Relaxed crystal structures

CoSbS (P213), relaxed in r2SCAN:
{"group": "P2_13", "cell": {"a": 5.832}, "sites": [["Co", "4a", 0.017, 0.017, 0.017], ["Sb", "4a", 0.3734, 0.3734, 0.3734], ["S", "4a", 0.6216, 0.6216, 0.6216]]}

K3SbS3 (P213), relaxed in r2SCAN:
{"group": "P2_13", "cell": {"a": 9.492}, "sites": [["K", "4a", 0.0601, 0.0601, 0.0601], ["K", "4a", 0.5658, 0.5658, 0.5658], ["K", "4a", 0.8235, 0.8235, 0.8235], ["Sb", "4a", 0.2785, 0.2785, 0.2785], ["S", "12b", 0.0328, 0.2536, 0.3486]]}

CoSbS (P213), relaxed in r2SCANh:
{"group": "P2_13", "cell": {"a": 5.823}, "sites": [["Co", "4a", 0.0164, 0.0164, 0.0164], ["Sb", "4a", 0.3742, 0.3742, 0.3742], ["S", "4a", 0.6209, 0.6209, 0.6209]]}

Rb3SbS3 (P213), relaxed in r2SCAN:
{"group": "P2_13", "cell": {"a": 9.893}, "sites": [["Rb", "4a", 0.0591, 0.0591, 0.0591], ["Rb", "4a", 0.5642, 0.5642, 0.5642], ["Rb", "4a", 0.8229, 0.8229, 0.8229], ["Sb", "4a", 0.2767, 0.2767, 0.2767], ["S", "12b", 0.0412, 0.2554, 0.3452]]}

Tl3SbS3 (R3m), relaxed in r2SCAN:
{"group": "R3m", "cell": {"a": 9.678, "c": 7.513}, "sites": [["Tl", "9b", 0.1299, 0.8701, 0], ["Sb", "3a", 0, 0, 0.5601], ["S", "9b", 0.1284, 0.8716, 0.4059]]}

CuSbS2 (Pnma), relaxed in r2SCAN:
{"group": "Pnma", "cell": {"a": 8.604, "b": 3.813, "c": 10.874}, "sites": [["Cu", "4c", 0.703, 0.75, 0.0943], ["Sb", "4c", 0.0691, 0.25, 0.1719], ["S", "4c", 0.8287, 0.25, 0.047], ["S", "4c", 0.4739, 0.75, 0.1877]]}

K2Sb4S7 (C2/c), relaxed in r2SCAN:
{"group": "C2/c", "cell": {"a": 10.224, "b": 8.07, "c": 17.759, "beta": 94.68}, "sites": [["K", "8f", 0.1682, 0.1141, 0.2037], ["Sb", "8f", 0.0098, 0.3705, 0.6202], ["Sb", "8f", 0.1679, 0.0269, 0.4652], ["S", "4e", 0, 0.4977, 0.25], ["S", "8f", 0.025, 0.2019, 0.0386], ["S", "8f", 0.1114, 0.1234, 0.843], ["S", "8f", 0.2282, 0.2499, 0.6299]]}
